Relaxed structures: P21/c SrNb2O6(101) on I-42d CuAlS2(101)

2 cells of SrNb2O6(101) on 5 of CuAlS2(101), with [010] along [10-1]; the film is strained by +4.8% and −2.0% in the plane and −1.0% along its normal. The learned potential PET-MAD placed the film on the substrate, for up to three pairs of terminations. DFT then relaxed up to 6 Å on each side of the interface, with the rest of the substrate held and the rest of the film rigid, and the same atoms of each slab alone.

The interface (40 Al, 40 Cu, 48 Nb, 144 O, 80 S and 24 Sr atoms), relaxed in r2SCAN+rVV10:
376
Lattice="0 11.7037 0 -13.193 5.8518 0 0 0 51.2" pbc="T T F"
S -6.93 3.98 6.854
S -1.652 3.98 6.854
S -9.568 9.832 6.854
S -4.291 9.832 6.854
S -12.207 15.684 6.854
Cu -5.374 2.683 7.463
Cu -0.097 2.684 7.463
Cu -8.013 8.535 7.463
Cu -2.736 8.535 7.463
Cu -10.651 14.387 7.463
Cu -10.88 5.254 8.092
Cu -5.603 5.254 8.092
Cu -0.326 5.254 8.092
Cu -8.242 11.106 8.092
Cu -2.965 11.106 8.092
S -11.763 7.377 8.393
S -6.486 7.377 8.393
S -1.209 7.377 8.393
S -9.125 13.229 8.393
S -3.848 13.229 8.393
Al -2.554 3.387 8.796
Al -10.469 9.239 8.796
Al -5.192 9.239 8.796
Al -13.108 15.091 8.796
Al -7.831 15.091 8.796
S -9.165 5.112 9.51
S -3.888 5.112 9.51
S -11.804 10.964 9.51
S -6.527 10.964 9.51
S -1.249 10.964 9.51
Al -0.009 1.062 10.091
Al -7.925 6.914 10.091
Al -2.648 6.914 10.091
Al -10.564 12.766 10.091
Al -5.286 12.766 10.091
S -1.331 2.801 10.649
S -9.246 8.653 10.649
S -3.969 8.653 10.649
S -11.885 14.505 10.649
S -6.608 14.505 10.649
Cu -5.279 4.571 11.253
Cu -0.001 4.571 11.253
Cu -7.917 10.423 11.253
Cu -2.64 10.423 11.253
Cu -10.556 16.274 11.253
S -11.908 6.326 11.848
S -6.631 6.326 11.848
S -1.354 6.326 11.848
S -9.27 12.177 11.848
S -3.993 12.177 11.848
Cu -2.639 2.234 12.437
Cu -10.554 8.086 12.437
Cu -5.277 8.086 12.437
Cu 0 8.086 12.437
Cu -7.916 13.938 12.437
S -3.958 4.01 13.056
S -11.874 9.862 13.056
S -6.596 9.862 13.056
S -1.319 9.862 13.056
S -9.235 15.714 13.056
Al -7.916 5.755 13.614
Al -2.639 5.755 13.614
Al -10.554 11.607 13.614
Al -5.277 11.607 13.614
Al 0 11.607 13.614
S -1.284 1.663 14.203
S -9.2 7.515 14.203
S -3.923 7.515 14.203
S -11.839 13.367 14.203
S -6.562 13.367 14.203
Al -5.277 3.424 14.792
Al 0 3.424 14.792
Al -7.916 9.276 14.792
Al -2.639 9.276 14.792
Al -10.554 15.128 14.792
S -6.596 5.169 15.35
S -1.319 5.169 15.35
S -9.235 11.02 15.35
S -3.958 11.02 15.35
S -11.874 16.872 15.35
Cu -10.554 6.945 15.969
Cu -5.277 6.945 15.969
Cu 0 6.945 15.969
Cu -7.916 12.796 15.969
Cu -2.639 12.796 15.969
S -3.993 2.853 16.558
S -11.908 8.705 16.558
S -6.631 8.705 16.558
S -1.354 8.705 16.558
S -9.27 14.557 16.558
Cu -7.916 4.614 17.147
Cu -2.639 4.614 17.147
Cu -10.554 10.466 17.147
Cu -5.277 10.466 17.147
Cu 0 10.466 17.147
S -9.235 6.39 17.767
S -3.958 6.39 17.767
S -11.874 12.242 17.767
S -6.596 12.242 17.767
S -1.319 12.242 17.767
Al 0 2.283 18.325
Al -7.916 8.134 18.325
Al -2.639 8.134 18.325
Al -10.554 13.986 18.325
Al -5.277 13.986 18.325
S -6.562 4.043 18.913
S -1.284 4.043 18.913
S -9.2 9.895 18.913
S -3.923 9.895 18.913
S -11.839 15.747 18.913
Al -10.568 5.809 19.494
Al -5.255 5.799 19.494
Al -0.019 5.822 19.492
Al -7.901 11.646 19.522
Al -2.657 11.67 19.478
S -6.547 7.565 20.015
S -11.905 7.546 20.09
S -1.328 7.557 20.088
S -9.247 13.378 20.079
S -3.954 13.408 20.096
Cu -10.627 9.372 20.639
Cu -2.571 3.441 20.748
Cu -5.191 9.284 20.717
Cu 0 9.348 20.705
Cu -7.81 15.063 20.744
S -9.238 5.142 21.186
S -3.945 5.242 21.242
S -1.348 11.157 21.213
S -6.557 11.043 21.251
S -11.976 11.104 21.274
Cu -7.946 6.934 21.688
Cu -0.082 1.257 21.929
Cu -5.211 12.777 21.917
Cu -10.632 12.889 21.875
Cu -2.506 6.943 21.998
S -9.168 8.757 22.291
S -3.821 8.776 22.484
S -6.55 14.475 22.603
S -11.981 14.624 22.553
S -1.448 2.959 22.7
Al -5.425 4.736 22.859
Al -10.527 16.282 22.931
Al -0.139 4.787 23.026
Al -7.849 10.454 23.013
Al -2.616 10.635 22.983
S -6.682 6.419 23.478
S -9.236 12.116 23.531
S -11.795 6.353 23.58
S -1.204 6.551 23.924
Al -10.623 8.205 23.859
S -3.884 12.286 23.897
Al -5.283 8.055 24.056
Al -7.925 13.687 24.31
Al -0.013 8.526 24.584
S -11.822 9.998 24.581
S -1.174 10.557 24.645
S -8.992 15.672 24.557
Al -2.684 2.507 24.699
S -4.145 4.336 24.667
S -6.468 9.887 24.702
O -4.437 7.409 25.483
O -9.988 8.001 25.476
O -11.624 14.218 25.514
O -1.3 2.684 25.879
O -7.446 13.185 25.995
O -0.823 8.367 26.223
O -3.634 1.97 26.258
O -7.39 7.035 26.355
O -9.436 11.179 26.45
Nb -3.515 11.701 26.528
Nb -3.795 5.965 26.555
Sr -12.745 6.276 26.644
Nb -10.474 15.233 26.554
O -10.031 5.472 26.669
Nb -10.175 9.438 26.651
Sr -13.07 11.815 26.81
O -3.374 9.732 26.931
Sr -5.686 3 27.21
O -2.269 6.649 27.292
Sr -5.88 8.734 27.306
O -3.35 4.213 27.361
O -2.019 12.204 27.429
Nb -8.541 6.392 27.51
Nb -8.339 12.321 27.507
Nb -2.025 2.829 27.637
O -9.404 14.131 27.574
Nb -1.913 8.707 27.66
O -11.664 9.74 27.707
O -4.884 11.885 27.764
O -11.812 15.735 27.797
O -5.048 6.234 27.877
O -9.202 8.444 27.862
O -7.339 10.812 28.116
O -7.463 4.898 28.164
O -1.017 4.312 28.433
O -0.277 1.917 28.508
O -1.105 10.088 28.624
O -0.238 7.659 28.691
O -7.082 13.245 28.841
O -7.208 7.347 29.073
O -9.646 11.935 29.127
O -3.02 2.253 29.261
O -9.717 6.008 29.25
O -3 8.133 29.299
Nb -12.633 9.199 29.493
Nb -6.04 11.694 29.526
Nb -12.624 15.024 29.525
O -5.255 3.956 29.552
Nb -6.161 5.888 29.581
O -5.247 9.823 29.569
Sr -8.673 15.103 29.919
O -11.135 8.241 30.074
Sr -8.594 9.203 30.078
O -12.221 11.139 30.055
O -11.072 14.098 30.092
Sr -1.542 6.197 30.245
Sr -1.526 12.057 30.207
O -12.31 16.989 30.154
O -4.929 12.728 30.617
Nb -4.131 2.984 30.685
Nb -10.778 6.239 30.723
O -4.951 6.858 30.664
Nb -4.099 8.795 30.7
Nb -10.719 12.128 30.677
O -7.216 11.163 30.906
O -0.51 3.078 31.026
O -7.24 5.199 30.979
O -0.467 8.91 31.103
O -3.007 4.402 31.269
O -3.007 10.254 31.269
O -9.088 7.32 31.631
O -9.088 13.171 31.631
O -9.912 4.836 31.699
O -9.912 10.688 31.699
O -2.795 1.913 32.062
O -2.795 7.765 32.062
O -5.315 3.284 32.276
O -5.315 9.136 32.276
O -11.738 6.918 32.391
O -11.738 12.769 32.391
Nb -8.22 5.927 32.604
Nb -8.22 11.779 32.604
Nb -1.662 3.32 32.663
O -0.842 5.265 32.66
Nb -1.662 9.172 32.663
O -0.842 11.117 32.66
Sr -4.278 5.872 33.014
Sr -4.278 11.724 33.014
O -6.709 6.886 33.177
O -6.709 12.738 33.177
O -7.872 3.954 33.266
O -7.872 9.806 33.266
Sr -10.269 8.81 33.432
Sr -10.269 14.662 33.432
O -0.529 2.344 33.785
Nb -12.884 6.249 33.766
O -0.529 8.196 33.785
Nb -12.884 12.101 33.766
Nb -6.358 3.007 33.855
Nb -6.358 8.859 33.855
O -2.826 3.986 34.046
O -2.826 9.838 34.046
O -9.265 6.208 34.165
O -9.265 12.06 34.165
O -11.778 10.687 34.382
O -11.778 16.539 34.382
O -4.663 7.77 34.744
O -4.663 13.622 34.744
O -5.48 4.4 34.809
O -5.48 10.251 34.809
O -11.567 7.322 35.176
O -11.567 13.174 35.176
O -0.884 5.947 35.387
O -0.884 11.799 35.387
O -7.315 8.177 35.507
O -7.315 14.029 35.507
Nb -3.779 3.309 35.703
Nb -3.779 9.161 35.703
Nb -10.451 5.914 35.79
O -9.61 9.818 35.771
Nb -10.451 11.766 35.79
O -9.61 15.669 35.771
Sr -13.068 9.207 36.119
Sr -13.068 15.058 36.119
O -2.27 2.359 36.289
O -2.27 8.21 36.289
O -3.436 5.272 36.38
O -3.436 11.124 36.38
Sr -5.857 6.295 36.54
Sr -5.857 12.147 36.54
O -9.302 6.895 36.895
Nb -8.474 8.845 36.893
O -9.302 12.747 36.895
Nb -8.474 14.697 36.893
Nb -1.918 6.234 36.953
Nb -1.918 12.085 36.953
O -11.6 5.242 37.16
O -11.6 11.094 37.16
O -4.829 3.021 37.277
O -4.829 8.873 37.277
O -7.349 4.402 37.492
O -7.349 10.254 37.492
O -0.237 1.468 37.854
O -1.06 4.836 37.922
O -0.237 7.32 37.854
O -1.06 10.688 37.922
O -7.136 7.765 38.285
O -7.136 13.617 38.285
O -9.657 9.136 38.5
O -9.657 14.988 38.5
O -2.886 6.918 38.614
O -2.886 12.769 38.614
Nb -6.063 3.342 38.932
O -5.192 5.292 38.872
Nb -12.618 5.916 38.86
Nb -6.063 9.194 38.932
O -5.192 11.143 38.872
Nb -12.618 11.768 38.86
Sr -8.635 5.832 39.212
Sr -8.635 11.684 39.212
O -11.033 6.84 39.383
O -11.033 12.692 39.383
O -12.199 9.764 39.504
O -12.199 15.616 39.504
Sr -1.538 2.982 39.586
Sr -1.538 8.834 39.586
O -4.888 2.338 40.05
Nb -4.062 6.3 39.968
O -4.888 8.189 40.05
Nb -10.694 8.748 40
Nb -4.062 12.151 39.968
Nb -10.694 14.6 40
O -7.185 3.954 40.277
O -7.185 9.806 40.277
O -0.398 0.435 40.402
O -0.398 6.287 40.402
O -2.937 4.916 40.611
O -2.937 10.768 40.611
O -8.974 7.682 40.874
O -8.974 13.534 40.874
O -9.884 10.108 41.131
O -9.884 15.96 41.131
O -2.82 1.522 41.462
O -2.82 7.374 41.462
O -5.317 5.762 41.584
O -5.317 11.614 41.584
O -11.607 8.025 41.721
O -11.607 13.877 41.721
O -0.78 4.052 41.818
O -0.78 9.904 41.818
Nb -1.703 5.97 42.132
Nb -8.342 9.034 42.087
Nb -1.703 11.822 42.132
Nb -8.342 14.885 42.087
Sr -4.246 3.512 42.306
Sr -4.246 9.364 42.306
O -6.571 8.247 42.618
O -6.571 14.099 42.618
O -8.035 5.139 42.798
Sr -10.384 6.076 42.773
Nb -12.868 8.828 42.819
O -8.035 10.991 42.798
Sr -10.384 11.928 42.773
Nb -12.868 14.68 42.819
Nb -6.51 6.314 42.896
Nb -6.51 12.166 42.896
O -0.594 1.306 43.267
O -2.706 5.148 43.331
O -0.594 7.158 43.267
O -2.706 11 43.331
O -9.194 8.269 43.444
O -9.194 14.12 43.444
O -11.953 9.949 43.851
O -11.953 15.801 43.851
O -5.663 5.948 44.353
O -5.663 11.8 44.353

The strained slab of P21/c SrNb2O6(101) alone (48 Nb, 144 O and 24 Sr atoms), relaxed in r2SCAN+rVV10:
216
Lattice="0 11.7037 0 -13.193 5.8518 0 0 0 33.6" pbc="T T F"
O -4.231 5.755 7.182
O -4.47 12.081 7.226
O -11.477 8.117 7.739
O -11.392 13.914 7.758
O -0.97 9.759 8.181
O -7.491 12.803 8.249
O -9.561 5.028 8.346
O -7.402 7.005 8.28
O -1.629 4.425 8.397
O -9.624 10.851 8.36
Nb -3.421 5.575 8.678
Nb -3.654 11.755 8.7
O -2.109 1.236 8.793
O -2.179 7.118 8.819
Nb -10.54 9.191 8.8
Sr -13.002 12.017 8.79
Nb -10.458 15.036 8.775
Sr -12.977 6.044 8.893
O -3.583 9.833 9.019
Sr -6.059 2.81 9.271
O -3.791 3.666 9.282
Sr -5.787 8.568 9.333
Nb -8.448 6.213 9.462
Nb -1.847 8.968 9.517
Nb -8.475 12.007 9.477
Nb -1.995 3.071 9.724
O -9.4 8.093 9.754
O -9.339 13.97 9.765
O -11.834 9.99 9.869
O -11.701 15.804 9.913
O -4.748 6.179 9.983
O -4.872 12.277 10.003
O -7.358 4.792 10.17
O -7.332 10.618 10.152
O -0.297 2.035 10.487
O -0.283 7.887 10.49
O -1.131 10.324 10.753
O -1.205 4.388 10.908
O -7.159 7.255 10.971
O -7.25 13.076 11.001
O -9.739 5.882 11.213
O -9.778 11.699 11.195
O -2.981 8.229 11.313
O -2.928 2.319 11.362
O -5.288 3.903 11.623
Nb -6.032 5.849 11.579
Nb -12.677 9.252 11.637
O -5.249 9.833 11.572
Nb -6.093 11.71 11.623
Nb -12.66 15.101 11.614
Sr -8.604 9.164 12.011
Sr -8.613 15.062 12.034
O -11.142 8.23 12.087
O -11.147 14.072 12.103
O -12.29 16.995 12.246
O -12.306 11.137 12.265
Sr -1.516 6.356 12.396
Sr -1.483 12.158 12.425
Nb -4.118 2.959 12.739
O -4.926 6.87 12.7
Nb -4.087 8.815 12.689
O -4.954 12.721 12.724
Nb -10.714 6.246 12.752
Nb -10.723 12.089 12.756
O -7.209 5.266 12.997
O -7.238 11.087 13.003
O -0.483 8.809 13.131
O -0.461 2.91 13.159
O -3.005 4.391 13.33
O -3.005 10.243 13.33
O -9.086 7.309 13.693
O -9.086 13.161 13.693
O -9.909 4.825 13.76
O -9.909 10.677 13.76
O -2.792 1.903 14.123
O -2.792 7.754 14.123
O -5.313 3.273 14.338
O -5.313 9.125 14.338
O -11.736 6.907 14.453
O -11.736 12.759 14.453
Nb -1.659 3.309 14.725
O -0.839 5.254 14.721
Nb -8.218 5.916 14.666
Nb -1.659 9.161 14.725
O -0.839 11.106 14.721
Nb -8.218 11.768 14.666
Sr -4.276 5.861 15.076
Sr -4.276 11.713 15.076
O -6.707 6.875 15.239
O -6.707 12.727 15.239
O -7.87 3.943 15.328
O -7.87 9.795 15.328
Sr -10.266 8.799 15.493
Sr -10.266 14.651 15.493
O -0.527 2.333 15.846
Nb -12.882 6.238 15.828
O -0.527 8.185 15.846
Nb -12.882 12.09 15.828
Nb -6.356 2.997 15.916
Nb -6.356 8.848 15.916
O -2.824 3.975 16.108
O -2.824 9.827 16.108
O -9.262 6.198 16.227
O -9.262 12.05 16.227
O -11.775 10.676 16.444
O -11.775 16.528 16.444
O -4.661 7.759 16.806
O -4.661 13.611 16.806
O -5.478 4.389 16.871
O -5.478 10.241 16.871
O -11.564 7.312 17.238
O -11.564 13.163 17.238
O -0.881 5.937 17.448
O -0.881 11.788 17.448
O -7.313 8.166 17.569
O -7.313 14.018 17.569
Nb -3.777 3.299 17.764
Nb -3.777 9.15 17.764
O -9.607 9.807 17.832
O -9.607 15.659 17.832
Nb -10.449 5.903 17.851
Nb -10.449 11.755 17.851
Sr -13.065 9.196 18.18
Sr -13.065 15.048 18.18
O -2.268 2.348 18.351
O -3.434 5.261 18.442
O -2.268 8.2 18.351
O -3.434 11.113 18.442
Sr -5.854 6.285 18.602
Sr -5.854 12.136 18.602
Nb -1.916 6.223 19.014
O -9.3 6.884 18.956
Nb -8.471 8.834 18.955
Nb -1.916 12.075 19.014
O -9.3 12.736 18.956
Nb -8.471 14.686 18.955
O -11.598 5.232 19.222
O -11.598 11.083 19.222
O -4.826 3.01 19.339
O -4.826 8.862 19.339
O -7.346 4.391 19.553
O -7.346 10.243 19.553
O -0.235 1.457 19.916
O -0.235 7.309 19.916
O -1.058 4.825 19.983
O -1.058 10.677 19.983
O -7.134 7.754 20.346
O -7.134 13.606 20.346
O -9.654 9.125 20.561
O -9.654 14.977 20.561
O -2.884 6.907 20.676
O -2.884 12.759 20.676
O -5.19 5.281 20.934
Nb -12.616 5.906 20.922
O -5.19 11.133 20.934
Nb -12.616 11.758 20.922
Nb -6.061 3.331 20.993
Nb -6.061 9.183 20.993
Sr -8.632 5.822 21.274
Sr -8.632 11.673 21.274
O -11.031 6.829 21.444
O -11.031 12.681 21.444
Sr -1.536 2.971 21.647
Sr -1.536 8.823 21.647
O -12.197 9.754 21.566
O -12.197 15.605 21.566
Nb -4.059 6.289 22.029
Nb -4.059 12.141 22.029
O -4.886 2.327 22.111
O -4.886 8.179 22.111
Nb -10.692 8.737 22.061
Nb -10.692 14.589 22.061
O -7.183 3.944 22.338
O -7.183 9.796 22.338
O -0.395 0.424 22.464
O -0.395 6.276 22.464
O -2.934 4.905 22.672
O -2.934 10.757 22.672
O -8.971 7.671 22.936
O -8.971 13.523 22.936
O -9.882 10.098 23.192
O -9.882 15.95 23.192
O -2.817 1.511 23.524
O -2.817 7.363 23.524
O -5.315 5.751 23.646
O -5.315 11.603 23.646
O -11.605 8.015 23.782
O -11.605 13.866 23.782
O -0.778 4.041 23.879
O -0.778 9.893 23.879
Nb -8.34 9.023 24.148
Nb -8.34 14.875 24.148
Nb -1.7 5.96 24.194
Nb -1.7 11.812 24.194
Sr -4.244 3.501 24.367
Sr -4.244 9.353 24.367
O -6.569 8.236 24.68
O -6.569 14.088 24.68
Sr -10.382 6.065 24.835
Sr -10.382 11.917 24.835
O -8.032 5.128 24.86
Nb -12.866 8.818 24.88
O -8.032 10.98 24.86
Nb -12.866 14.669 24.88
Nb -6.508 6.303 24.958
Nb -6.508 12.155 24.958
O -0.591 1.296 25.329
O -0.591 7.147 25.329
O -2.704 5.138 25.393
O -2.704 10.989 25.393
O -9.192 8.258 25.505
O -9.192 14.11 25.505
O -11.95 9.938 25.913
O -11.95 15.79 25.913
O -5.66 5.937 26.415
O -5.66 11.789 26.415

The interface (40 Al, 40 Cu, 48 Nb, 144 O, 80 S and 24 Sr atoms), relaxed in r2SCAN+rVV10:
376
Lattice="0 11.7037 0 -13.193 5.8518 0 0 0 51.2" pbc="T T F"
S -11.865 7.478 6.704
S -6.588 7.478 6.704
S -1.311 7.478 6.704
S -9.227 13.33 6.704
S -3.95 13.33 6.704
S -9.247 5.178 7.636
S -3.97 5.178 7.636
S -11.886 11.03 7.636
S -6.609 11.03 7.636
S -1.332 11.03 7.636
Al -3.052 3.203 7.862
Al -10.968 9.055 7.862
Al -5.691 9.055 7.862
Al -0.414 9.055 7.862
Al -8.329 14.907 7.862
Al -13.182 6.825 8.341
Al -7.905 6.825 8.341
Al -2.627 6.825 8.341
Al -10.543 12.676 8.341
Al -5.266 12.676 8.341
S -1.227 2.791 9.045
S -9.143 8.643 9.045
S -3.866 8.643 9.045
S -11.781 14.494 9.045
S -6.504 14.494 9.045
Cu -5.121 4.574 9.504
Cu -13.037 10.426 9.504
Cu -7.759 10.426 9.504
Cu -2.482 10.426 9.504
Cu -10.398 16.278 9.504
S -11.903 6.269 10.158
S -6.626 6.269 10.158
S -1.349 6.269 10.158
S -9.264 12.121 10.158
S -3.987 12.121 10.158
Cu -2.68 2.208 10.708
Cu -10.596 8.059 10.708
Cu -5.319 8.059 10.708
Cu -0.042 8.059 10.708
Cu -7.958 13.911 10.708
S -3.945 4.004 11.385
S -11.861 9.855 11.385
S -6.584 9.855 11.385
S -1.307 9.855 11.385
S -9.222 15.707 11.385
Al -7.916 5.755 11.932
Al -2.639 5.755 11.932
Al -10.554 11.607 11.932
Al -5.277 11.607 11.932
Al 0 11.607 11.932
S -1.284 1.663 12.521
S -9.2 7.515 12.521
S -3.923 7.515 12.521
S -11.839 13.367 12.521
S -6.562 13.367 12.521
Al -5.277 3.424 13.11
Al 0 3.424 13.11
Al -7.916 9.276 13.11
Al -2.639 9.276 13.11
Al -10.554 15.128 13.11
S -6.596 5.169 13.668
S -1.319 5.169 13.668
S -9.235 11.02 13.668
S -3.958 11.02 13.668
S -11.874 16.872 13.668
Cu -10.554 6.945 14.287
Cu -5.277 6.945 14.287
Cu 0 6.945 14.287
Cu -7.916 12.796 14.287
Cu -2.639 12.796 14.287
S -3.993 2.853 14.876
S -11.908 8.705 14.876
S -6.631 8.705 14.876
S -1.354 8.705 14.876
S -9.27 14.557 14.876
Cu -7.916 4.614 15.465
Cu -2.639 4.614 15.465
Cu -10.554 10.466 15.465
Cu -5.277 10.466 15.465
Cu 0 10.466 15.465
S -9.235 6.39 16.085
S -3.958 6.39 16.085
S -11.874 12.242 16.085
S -6.596 12.242 16.085
S -1.319 12.242 16.085
Al 0 2.283 16.642
Al -7.916 8.134 16.642
Al -2.639 8.134 16.642
Al -10.554 13.986 16.642
Al -5.277 13.986 16.642
S -6.562 4.043 17.231
S -1.284 4.043 17.231
S -9.2 9.895 17.231
S -3.923 9.895 17.231
S -11.839 15.747 17.231
Al -10.554 5.803 17.82
Al -5.277 5.803 17.82
Al 0 5.803 17.82
Al -7.916 11.655 17.82
Al -2.639 11.655 17.82
S -11.874 7.548 18.378
S -6.596 7.548 18.378
S -1.319 7.548 18.378
S -9.235 13.4 18.378
S -3.958 13.4 18.378
Cu -2.639 3.472 18.998
Cu -10.554 9.324 18.998
Cu -5.277 9.324 18.998
Cu 0 9.324 18.998
Cu -7.916 15.176 18.998
S -6.572 11.125 19.545
S -9.234 5.256 19.557
S -3.961 5.262 19.573
S -11.923 11.065 19.606
S -1.359 11.084 19.583
Cu -0.026 1.15 20.179
Cu -7.864 6.996 20.23
Cu -2.625 7.032 20.212
Cu -10.517 12.794 20.193
Cu -5.203 12.855 20.25
S -1.369 2.895 20.826
S -6.555 2.958 20.786
S -9.18 8.801 20.763
S -3.98 8.789 20.833
S -11.868 14.551 20.753
Al -10.591 16.325 21.231
Al -5.232 4.703 21.347
Al -7.844 10.545 21.292
Al -0.052 4.644 21.362
Al -2.636 10.522 21.373
S -11.757 6.452 21.863
S -9.057 12.338 21.914
S -1.281 6.433 21.982
S -6.468 6.487 21.985
S -3.974 12.214 22.076
Al -10.423 8.158 22.543
Al -2.718 2.295 22.558
Al -13.028 13.914 22.61
Al -7.866 14.18 22.552
Al -5.197 8.267 22.691
S -11.83 9.854 23.037
S -1.102 9.936 22.957
S -9.358 15.797 23.001
S -3.906 4.17 23.085
S -6.586 10.088 23.099
Cu -0.245 0.302 23.258
Cu -8.182 5.98 23.262
Cu -10.646 11.719 23.269
Cu -2.844 6.188 23.624
Cu -8.47 9.808 24.182
Cu -2.693 9.34 24.333
S -1.527 1.718 24.392
S -9.318 7.519 24.382
Cu -5.955 11.824 24.428
S -11.909 13.155 24.407
S -6.787 13.934 24.505
S -4.182 7.781 24.569
Cu -12.851 8.674 24.551
Cu -5.471 3.996 24.695
Cu -10.606 14.901 24.777
O -2.027 5.543 25.345
O -2.313 10.669 25.739
O -9.25 4.136 25.898
O -9.253 10.133 25.923
O -5.37 11.117 26.205
O -12.01 15.493 26.206
O -5.255 5.032 26.292
O -12.039 8.412 26.277
O -7.346 6.993 26.543
Nb -8.372 8.697 26.724
Nb -1.681 12.107 26.651
Nb -8.206 14.586 26.683
Sr -10.903 6.077 26.84
Nb -1.359 6.249 26.813
O -7.805 12.568 26.76
O -1.247 8.187 26.965
O -13.043 11.033 27.15
Sr -10.549 11.895 27.091
O -1.416 2.408 27.239
Sr -3.813 9.327 27.27
O -0.148 11.437 27.382
Sr -3.687 3.44 27.473
Nb -6.262 5.862 27.595
Nb -6.387 11.682 27.629
O -7.099 3.891 27.746
O -7.141 9.657 27.718
Nb -12.943 15.133 27.696
Nb -12.924 9.038 27.758
O -9.558 8.028 27.941
O -9.51 14.049 27.95
O -2.907 11.904 28.024
O -2.63 5.794 28.092
O -5.14 7.268 28.261
O -5.337 13.161 28.273
O -12.107 13.62 28.53
O -11.253 10.119 28.686
O -11.339 16.098 28.749
O -12.13 7.716 28.872
O -5.007 4.829 29.088
O -5.074 10.672 29.06
O -7.555 6.136 29.276
O -7.591 11.92 29.349
O -0.847 9.801 29.396
O -0.806 3.945 29.46
Nb -10.473 14.633 29.633
O -3.155 2.329 29.714
Nb -3.918 6.264 29.72
O -3.073 8.151 29.654
Nb -10.469 8.731 29.737
Nb -3.992 12.113 29.712
Sr -6.507 2.929 30.074
Sr -6.501 8.773 30.064
O -8.936 9.694 30.238
O -10.151 12.659 30.225
O -8.961 15.577 30.22
O -10.114 6.81 30.319
Sr -12.576 5.831 30.446
Sr -12.546 11.685 30.43
Nb -1.949 3.298 30.806
O -2.787 5.252 30.818
Nb -8.565 5.857 30.84
Nb -1.954 9.146 30.8
O -2.826 11.096 30.77
Nb -8.608 11.718 30.87
O -5.076 6.878 31.085
O -5.125 12.748 31.089
O -11.542 14.883 31.188
O -11.492 9.141 31.25
O -0.854 1.86 31.413
O -0.854 7.712 31.413
O -6.936 4.794 31.775
O -7.759 7.278 31.843
O -6.936 10.646 31.775
O -7.759 13.13 31.843
O -0.642 4.349 32.206
O -0.642 10.201 32.206
O -3.162 2.978 32.42
O -3.162 8.83 32.42
O -9.585 5.196 32.535
O -9.585 11.048 32.535
Nb -6.067 6.187 32.748
Nb -6.067 12.039 32.748
O -11.882 6.849 32.803
Nb -12.702 8.794 32.807
O -11.882 12.701 32.803
Nb -12.702 14.646 32.807
Sr -2.125 6.242 33.158
Sr -2.126 12.094 33.158
O -4.556 5.228 33.321
O -4.556 11.08 33.321
O -5.719 8.16 33.41
O -5.719 14.012 33.41
Sr -8.116 9.156 33.576
Sr -8.116 15.008 33.576
Nb -10.731 5.865 33.91
O -11.569 9.77 33.929
Nb -10.731 11.717 33.91
O -11.569 15.622 33.929
Nb -4.205 3.255 33.999
Nb -4.205 9.107 33.999
O -0.673 2.276 34.19
O -0.673 8.128 34.19
O -7.112 5.906 34.309
O -7.112 11.757 34.309
O -9.625 7.279 34.526
O -9.625 13.131 34.526
O -2.51 4.344 34.888
O -2.51 10.196 34.888
O -3.327 1.863 34.953
O -3.327 7.715 34.953
O -9.414 4.792 35.32
O -9.414 10.643 35.32
O -11.924 6.167 35.531
O -11.924 12.018 35.531
O -5.162 3.937 35.651
O -5.162 9.789 35.651
Nb -1.626 2.953 35.847
Nb -1.626 8.805 35.847
Nb -8.298 6.2 35.934
O -7.457 8.148 35.915
Nb -8.298 12.052 35.934
O -7.457 14 35.915
Sr -10.915 8.759 36.263
Sr -10.915 14.611 36.263
O -0.117 3.904 36.433
O -0.117 9.755 36.433
O -1.283 0.99 36.524
O -1.283 6.842 36.524
Sr -3.704 5.819 36.684
Sr -3.704 11.67 36.684
Nb -6.321 3.269 37.037
O -7.149 5.219 37.038
Nb -6.321 9.121 37.037
O -7.149 11.07 37.038
Nb -12.958 5.88 37.097
Nb -12.958 11.732 37.097
O -9.447 6.872 37.304
O -9.447 12.723 37.304
O -2.676 3.241 37.421
O -2.676 9.093 37.421
O -5.196 7.712 37.636
O -5.196 13.564 37.636
O -11.277 10.646 37.998
O -11.277 16.498 37.998
O -12.1 7.278 38.066
O -12.1 13.13 38.066
O -4.983 4.349 38.429
O -4.983 10.201 38.429
O -7.504 8.83 38.644
O -7.504 14.682 38.644
O -0.733 5.196 38.758
O -0.733 11.048 38.758
Nb -10.465 6.198 39.004
O -3.039 6.822 39.016
Nb -10.465 12.049 39.004
O -3.039 12.674 39.016
Nb -3.91 2.92 39.076
Nb -3.91 8.772 39.076
Sr -6.482 6.282 39.356
Sr -6.482 12.133 39.356
O -8.88 5.274 39.527
O -8.88 11.126 39.527
O -10.046 8.201 39.648
O -10.046 14.053 39.648
Sr -12.578 9.132 39.73
Sr -12.578 14.984 39.73
Nb -1.909 5.814 40.112
Nb -8.541 9.218 40.144
Nb -1.909 11.666 40.112
Nb -8.541 15.069 40.144
O -2.735 3.925 40.194
O -2.735 9.776 40.194
O -5.032 2.308 40.421
O -5.032 8.159 40.421
O -11.438 5.827 40.546
O -11.438 11.679 40.546
O -0.784 1.346 40.755
O -0.784 7.198 40.755
O -6.821 4.432 41.018
O -6.821 10.284 41.018
O -7.731 7.857 41.275
O -7.731 13.709 41.275
O -0.667 4.74 41.606
O -0.667 10.592 41.606
O -3.165 6.352 41.728
O -3.165 12.204 41.728
O -9.454 9.941 41.865
O -9.454 15.792 41.865
O -11.82 8.062 41.962
O -11.82 13.914 41.962
Nb -6.189 3.08 42.23
Nb -6.189 8.932 42.23
Nb -12.743 6.144 42.276
Nb -12.743 11.995 42.276
Sr -2.093 2.75 42.45
Sr -2.093 8.602 42.45
O -4.418 3.867 42.762
O -4.418 9.719 42.762
Sr -8.231 6.038 42.917
O -5.882 6.975 42.942
Sr -8.231 11.89 42.917
O -5.882 12.827 42.942
Nb -4.357 5.8 43.04
Nb -10.715 9.138 42.963
Nb -4.357 11.652 43.04
Nb -10.715 14.989 42.963
O -11.634 10.807 43.411
O -11.634 16.659 43.411
O -0.553 1.114 43.475
O -0.553 6.966 43.475
O -7.041 3.845 43.587
O -7.041 9.697 43.587
O -9.8 8.017 43.995
O -9.8 13.868 43.995
O -3.51 6.166 44.497
O -3.51 12.018 44.497
